Relaxed surfaces of Be2AsI (P-3m1)

Miller indices refer to the conventional cell with roughly a = 3.8 Å, c = 12.9 Å. A slab's termination, or an adsorbate's site, needn't be the most stable one. Unless it was free, the lattice is the bulk crystal's, which may come from another functional.

A (11-20) slab (12 As, 24 Be and 12 I atoms), relaxed in r2SCAN+rVV10 with the first 16 atoms held:
48
Lattice="6.5375 0 0 0 12.9866 0 0 0 23.7161" pbc="T T F"
Be 4.358 0.927 10.914
As 2.179 1.452 10.914
Be 2.179 3.517 10.914
I 4.358 4.731 10.914
I 2.179 8.256 10.914
Be 4.358 9.47 10.914
As 4.358 11.535 10.914
Be 2.179 12.06 10.914
Be 1.09 0.927 12.802
As 5.448 1.452 12.802
Be 5.448 3.517 12.802
I 1.09 4.731 12.802
I 5.448 8.256 12.802
Be 1.09 9.47 12.802
As 1.09 11.535 12.802
Be 5.448 12.06 12.802
As 2.232 1.573 6.944
I 4.575 4.741 6.901
I 1.963 8.245 6.901
As 4.305 11.414 6.944
Be 4.206 0.509 7.44
Be 2.331 12.478 7.44
Be 3.976 2.596 7.646
Be 2.562 10.391 7.646
Be 1.223 1.275 8.918
Be 5.585 3.797 8.91
Be 0.953 9.189 8.91
Be 5.315 11.712 8.918
As 5.49 1.561 8.971
As 1.048 11.425 8.971
I 1.188 4.798 9.05
I 5.35 8.188 9.05
As 2.221 1.561 14.745
I 4.457 4.798 14.666
I 2.081 8.188 14.666
As 4.317 11.425 14.745
Be 4.491 1.275 14.799
Be 2.316 3.797 14.806
Be 4.221 9.189 14.806
Be 2.046 11.712 14.799
Be 0.707 2.596 16.07
Be 5.831 10.391 16.07
Be 0.937 0.509 16.276
Be 5.6 12.478 16.276
As 5.501 1.573 16.772
I 1.306 4.741 16.815
I 5.231 8.245 16.815
As 1.036 11.414 16.772

A (11-20) slab (18 As, 36 Be and 18 I atoms), relaxed in r2SCAN+rVV10 with the first 24 atoms held:
72
Lattice="6.5375 0 0 0 12.9866 0 0 0 29.3778" pbc="T T F"
Be 1.09 0.927 12.802
As 5.448 1.452 12.802
Be 5.448 3.517 12.802
I 1.09 4.731 12.802
I 5.448 8.256 12.802
Be 1.09 9.47 12.802
As 1.09 11.535 12.802
Be 5.448 12.06 12.802
Be 4.358 0.927 14.689
As 2.179 1.452 14.689
Be 2.179 3.517 14.689
I 4.358 4.731 14.689
I 2.179 8.256 14.689
Be 4.358 9.47 14.689
As 4.358 11.535 14.689
Be 2.179 12.06 14.689
Be 1.09 0.927 16.576
As 5.448 1.452 16.576
Be 5.448 3.517 16.576
I 1.09 4.731 16.576
I 5.448 8.256 16.576
Be 1.09 9.47 16.576
As 1.09 11.535 16.576
Be 5.448 12.06 16.576
As 2.236 1.574 6.9
I 4.58 4.735 6.865
I 1.957 8.251 6.865
As 4.302 11.413 6.9
Be 4.212 0.508 7.4
Be 2.326 12.479 7.4
Be 3.978 2.584 7.623
Be 2.56 10.403 7.623
Be 5.619 3.773 8.839
Be 0.919 9.213 8.839
Be 1.246 1.306 8.89
As 5.499 1.56 8.938
As 1.038 11.427 8.938
Be 5.292 11.681 8.89
I 1.197 4.847 8.981
I 5.34 8.139 8.981
Be 2.188 3.607 10.797
Be 4.35 9.379 10.797
Be 4.368 0.923 10.894
As 2.189 1.482 10.882
I 4.397 4.761 10.894
I 2.14 8.225 10.894
As 4.349 11.505 10.882
Be 2.169 12.064 10.894
Be 4.368 0.923 18.484
As 2.189 1.482 18.496
I 4.397 4.761 18.484
I 2.14 8.225 18.484
As 4.349 11.505 18.496
Be 2.169 12.064 18.484
Be 2.188 3.607 18.581
Be 4.35 9.379 18.581
As 5.499 1.56 20.44
I 1.197 4.847 20.397
I 5.34 8.139 20.397
As 1.038 11.427 20.44
Be 1.246 1.306 20.488
Be 5.619 3.773 20.538
Be 0.919 9.213 20.538
Be 5.292 11.681 20.488
Be 3.978 2.584 21.755
Be 2.56 10.403 21.755
Be 4.212 0.508 21.977
Be 2.326 12.479 21.977
As 2.236 1.574 22.478
I 4.58 4.735 22.513
I 1.957 8.251 22.513
As 4.302 11.413 22.478
